Relaxed structures: Si0.09375Ge0.90625/ZnS0.375Se0.625 on GaAs(110)

Each layer is strained to the substrate's lattice, and an alloy is one quasirandom cell.

A superlattice of the two layers (Ge58S12Se20Si6Zn32), relaxed in r2SCAN:
128
Lattice="7.9917 0 0 0 11.302 0 0 0 31.354" pbc="T T T"
Ge 5.999 4.294 0.942
Ge 1.949 9.982 0.935
Ge 1.995 4.296 0.96
Ge 6.048 9.974 0.955
Ge 3.998 0.023 1.091
Si 0.003 0.085 1.092
Ge 0.002 5.694 1.11
Ge 3.997 5.688 1.122
Si 0.002 1.559 2.953
Ge 3.999 1.588 2.974
Ge 1.965 2.96 3.003
Ge 6.031 2.964 2.988
Ge 0.002 7.249 2.995
Ge 3.997 7.259 2.99
Ge 1.994 8.663 2.989
Ge 6.001 8.67 3.016
Ge 0.007 0.187 4.942
Ge 3.991 0.165 4.968
Ge 1.993 4.359 5.017
Ge 6.003 4.383 4.978
Ge 0.007 5.795 4.966
Ge 3.992 5.792 4.96
Ge 1.993 10.058 4.982
Ge 6 10.071 5.006
Ge 0.003 7.223 6.946
Ge 3.997 7.231 6.95
Ge 0.031 1.581 6.973
Ge 3.966 1.603 6.951
Si 1.994 2.982 6.986
Ge 5.999 2.977 6.971
Ge 1.991 8.646 6.973
Ge 6.005 8.645 6.983
Si 0.006 0.191 8.948
Ge 3.992 0.165 8.929
Ge 1.995 4.368 8.949
Ge 0.005 5.798 8.925
Ge 3.993 5.793 8.926
Ge 5.999 4.391 8.957
Ge 1.966 10.085 8.956
Ge 6.028 10.093 8.957
Si 0.002 1.548 10.882
Ge 3.998 1.567 10.921
Ge 6.028 2.949 10.937
Ge 0.003 7.222 10.903
Ge 3.995 7.232 10.892
Ge 1.994 8.639 10.929
Ge 6 8.647 10.937
Ge 1.968 2.945 10.957
Ge 0.009 0.2 12.87
Ge 3.988 0.177 12.922
Ge 6.002 4.415 12.909
Ge 0.01 5.821 12.891
Ge 3.987 5.811 12.869
Ge 1.993 10.072 12.914
Ge 5.999 10.077 12.934
Ge 1.992 4.383 12.963
Ge 5.993 2.851 14.792
Ge 1.995 8.517 14.805
Ge 5.996 8.5 14.813
Ge 0.047 1.509 14.936
Si 1.997 2.915 14.881
Ge 3.985 7.098 14.938
Ge 3.947 1.513 14.962
Ge 0.01 7.101 14.957
Zn 0.008 0.049 16.835
S 1.997 4.056 16.833
Zn 0.071 5.537 16.765
Zn 3.924 5.542 16.755
Zn 3.986 0.052 16.854
Se 5.993 4.118 16.916
Se 1.998 9.834 16.919
Se 5.991 9.842 16.897
S 0.017 1.31 18.84
Zn 1.995 2.625 18.805
Se 0.023 6.872 18.826
Se 3.968 6.871 18.823
Zn 5.99 8.248 18.779
S 3.976 1.313 18.852
Zn 5.993 2.574 18.869
Zn 1.995 8.321 18.867
S 1.995 4.066 20.678
S 5.992 4.067 20.692
Zn 3.993 5.358 20.726
Zn 7.99 5.357 20.727
S 1.995 9.783 20.698
Se 5.992 9.785 20.679
Zn 3.923 11.148 20.673
Zn 0.069 11.151 20.67
Se 0.017 1.305 22.645
Se 3.975 1.308 22.639
Zn 5.993 2.697 22.58
Zn 1.995 2.756 22.629
Se 0.019 6.889 22.643
Se 3.973 6.89 22.643
Zn 5.993 8.303 22.629
Zn 1.995 8.367 22.576
S 1.997 4.059 24.585
Se 5.993 4.073 24.597
Zn 0.075 5.426 24.602
Zn 3.919 5.426 24.604
Se 1.996 9.785 24.587
Se 5.994 9.788 24.58
Zn 3.991 11.218 24.649
Zn 0.003 11.223 24.666
S 3.975 1.313 26.534
Zn 2 2.652 26.489
Zn 5.994 8.276 26.494
S 0.02 1.315 26.559
Zn 5.99 2.589 26.556
Se 0.021 6.887 26.555
Se 3.974 6.888 26.558
Zn 1.996 8.345 26.564
S 1.999 4.049 28.379
S 5.993 4.048 28.395
Zn 0.001 5.327 28.445
S 1.997 9.79 28.395
Se 5.99 9.792 28.394
Zn 0.066 11.129 28.387
Zn 3.925 11.138 28.366
Zn 3.996 5.341 28.456
Se 3.987 1.337 30.332
Se 0.012 6.946 30.327
Se 3.987 6.963 30.348
Se 0.008 1.321 30.397
Zn 5.981 2.835 30.403
Zn 2.01 2.852 30.408
Zn 1.986 8.508 30.395
Zn 6.01 8.449 30.459
